Relaxed point defects in FeNbScAl3 (P-3m1)

Each is one defect in a periodic cell, named by the atoms that it adds and removes. Nearby atoms may have rearranged, and its site needn't be the most stable one. Unless it was free, the lattice is the bulk crystal's, which may come from another functional.

One Sc vacancy (Al24Fe8Nb8Sc7, net moment 4.3 μB), relaxed in r2SCAN:
47
Lattice="-5.1688 0 8.3112 0 0 -16.6224 0 -8.9527 8.3112" pbc="T T T"
Al 0 -1.503 -14.626
Fe 0 -0.071 -12.451
Sc 0 -2.986 -11.9
Al -1.296 -0.743 -10.301
Nb 0 -2.991 -8.731
Fe 0 -8.942 -8.299
Fe -2.559 -4.479 -8.278
Fe 0 -0.016 -8.274
Nb -2.585 -1.491 -7.851
Nb 0 -5.977 -7.806
Al -1.3 -8.229 -6.283
Al -2.604 -5.969 -6.273
Al -3.884 -3.728 -6.307
Al -1.303 -3.716 -6.272
Al 0 -1.499 -6.252
Sc -2.593 -1.495 -4.677
Fe -2.645 -4.444 -4.133
Fe 0 -0.001 -4.133
Sc -2.499 -7.414 -3.62
Sc 0 -3.088 -3.625
Al 0 -7.459 -1.958
Al -3.879 -5.234 -1.976
Al -1.292 -5.227 -1.954
Al -2.579 -2.988 -1.985
Al -3.873 -0.743 -1.989
Al -1.29 -0.746 -2.013
Nb 0 -2.997 -0.455
Nb -2.58 -7.457 -0.429
Fe -2.609 -4.479 0.033
Nb 0 -5.976 0.493
Nb -2.583 -1.491 0.461
Al -3.869 -8.229 2.028
Al -2.565 -5.969 2.038
Al -3.866 -3.716 2.039
Al -1.285 -3.728 2.004
Al -1.295 -8.207 2.057
Sc 0 -5.967 3.642
Sc -2.576 -1.495 3.635
Fe -2.524 -4.444 4.178
Sc -2.67 -7.414 4.692
Al 0 -7.459 6.308
Al -1.29 -5.234 6.336
Al -2.59 -2.988 6.326
Al -3.879 -0.746 6.299
Al -3.877 -5.227 6.357
Nb -2.589 -7.457 7.882
Al -3.874 -8.207 10.368

One Nb vacancy (Al24Fe8Nb7Sc8, net moment 5.9 μB), relaxed in r2SCAN:
47
Lattice="-5.1688 0 8.3112 0 0 -16.6224 0 -8.9527 8.3112" pbc="T T T"
Al 0 -1.501 -14.614
Sc 0 -3.001 -11.909
Al -1.294 -0.746 -10.33
Nb 0 -2.988 -8.746
Fe 0 -8.941 -8.317
Fe 0 -0.001 -8.324
Nb -2.598 -1.499 -7.872
Al -1.319 -8.252 -6.3
Al -2.635 -5.974 -6.306
Al -3.884 -3.728 -6.306
Al -1.317 -3.688 -6.304
Al 0 -1.486 -6.297
Sc 0 -5.973 -4.787
Sc -2.587 -1.494 -4.697
Fe 0 -8.928 -4.173
Fe -2.557 -4.492 -4.191
Fe 0 -0.008 -4.174
Sc -2.587 -7.449 -3.616
Sc 0 -2.999 -3.625
Al 0 -7.46 -2.026
Al -3.87 -5.224 -2.038
Al -1.29 -5.221 -2.033
Al -2.577 -2.988 -2.026
Al -1.288 -0.751 -2.022
Al -3.875 -0.746 -2.019
Nb 0 -2.99 -0.455
Nb -2.584 -7.459 -0.433
Fe -2.592 -4.485 -0.01
Nb 0 -5.957 0.432
Nb -2.571 -1.499 0.439
Al -3.85 -8.252 2.011
Al -1.286 -8.213 2.012
Al -2.534 -5.974 2.005
Al -3.852 -3.688 2.007
Al -1.285 -3.728 2.005
Sc 0 -5.97 3.61
Sc -2.582 -1.494 3.614
Fe -2.612 -4.492 4.12
Sc -2.582 -7.449 4.696
Al 0 -7.467 6.278
Al -3.879 -5.221 6.278
Al -1.299 -5.224 6.273
Al -2.592 -2.988 6.286
Al -3.88 -0.751 6.289
Nb -2.585 -7.459 7.878
Fe -2.577 -4.485 8.301
Al -3.883 -8.213 10.323

One Fe vacancy (Al24Fe7Nb8Sc8, net moment 4.4 μB), relaxed in r2SCAN:
47
Lattice="-5.1688 0 8.3112 0 0 -16.6224 0 -8.9527 8.3112" pbc="T T T"
Al 0 -1.487 -14.767
Fe 0 -0.013 -12.543
Sc 0 -2.987 -11.931
Al -1.298 -0.74 -10.344
Nb 0 -2.98 -8.761
Fe 0 0 -8.311
Nb 0 -5.875 -7.84
Nb -2.501 -1.535 -7.843
Al -1.291 -8.211 -6.444
Al -2.58 -5.972 -6.287
Al -3.876 -3.72 -6.294
Al -1.295 -3.729 -6.275
Al 0 -1.489 -6.267
Sc 0 -5.99 -4.735
Sc -2.606 -1.483 -4.724
Fe -2.609 -4.476 -4.156
Sc -2.606 -7.47 -3.587
Sc 0 -2.963 -3.577
Al 0 -7.463 -2.044
Al -3.876 -5.233 -2.017
Al -1.295 -5.224 -2.036
Al -2.58 -2.981 -2.024
Al -3.871 -0.74 -2.032
Al -1.291 -0.742 -1.867
Nb -2.501 -7.418 -0.468
Nb 0 -3.078 -0.471
Fe -2.584 -4.476 0
Nb 0 -5.973 0.449
Nb -2.668 -1.535 0.468
Al -3.878 -8.211 1.867
Al -1.298 -8.212 2.032
Al -2.589 -5.972 2.024
Al -3.874 -3.729 2.036
Al -1.293 -3.72 2.017
Sc 0 -5.965 3.62
Sc -2.563 -1.483 3.587
Fe 0 -8.939 4.232
Fe -2.56 -4.476 4.156
Sc -2.563 -7.47 4.724
Al -3.874 -5.224 6.275
Al -1.293 -5.233 6.294
Al -2.589 -2.981 6.287
Al -3.878 -0.742 6.444
Al 0 -7.466 6.456
Nb -2.668 -7.418 7.843
Fe -2.584 -4.476 8.311
Al -3.871 -8.212 10.344

One Al vacancy (Al23Fe8Nb8Sc8, net moment 6.3 μB), relaxed in r2SCAN:
47
Lattice="-5.1688 0 8.3112 0 0 -16.6224 0 -8.9527 8.3112" pbc="T T T"
Al -1.283 -0.755 -10.33
Fe -2.555 -4.487 -8.32
Fe -5.145 0 -8.312
Nb -2.609 -1.55 -7.897
Al -1.278 -8.215 -6.3
Al -2.566 -5.981 -6.298
Al -3.864 -3.738 -6.307
Al -1.271 -3.742 -6.295
Al -5.159 -1.496 -6.299
Al -0.085 -1.433 -6.3
Sc -2.605 -1.553 -4.691
Fe -2.592 -4.465 -4.161
Fe -5.109 -0.008 -4.16
Sc -2.579 -7.468 -3.622
Sc -5.155 -2.981 -3.6
Al -3.86 -5.232 -2.018
Al -1.28 -5.225 -2.044
Al -2.581 -2.986 -2.003
Al -1.286 -0.752 -2.017
Al -3.871 -0.747 -1.971
Nb -2.586 -7.459 -0.467
Nb -5.164 -2.99 -0.435
Fe -0.103 -8.898 0.04
Fe -2.566 -4.502 -0.002
Nb -5.139 -5.988 0.437
Nb -2.567 -1.499 0.456
Al -3.739 -8.268 1.989
Al -2.463 -6.059 1.989
Al -3.862 -3.74 2.008
Al -1.284 -3.737 2.011
Sc -5.11 -6.004 3.58
Sc -2.593 -1.486 3.598
Fe -2.55 -4.526 4.138
Fe -5.1 -0.049 4.165
Sc -2.575 -7.479 4.724
Sc -5.167 -2.982 4.683
Al -5.159 -7.462 6.293
Al -3.858 -5.232 6.272
Al -1.27 -5.239 6.295
Al -2.567 -2.998 6.271
Al -3.859 -0.762 6.305
Nb -2.575 -7.463 7.869
Nb -5.167 -2.988 7.856
Nb -5.131 -5.916 8.721
Al -3.974 -8.162 10.32
Sc -5.125 -5.922 11.927
Al -5.15 -7.473 14.59
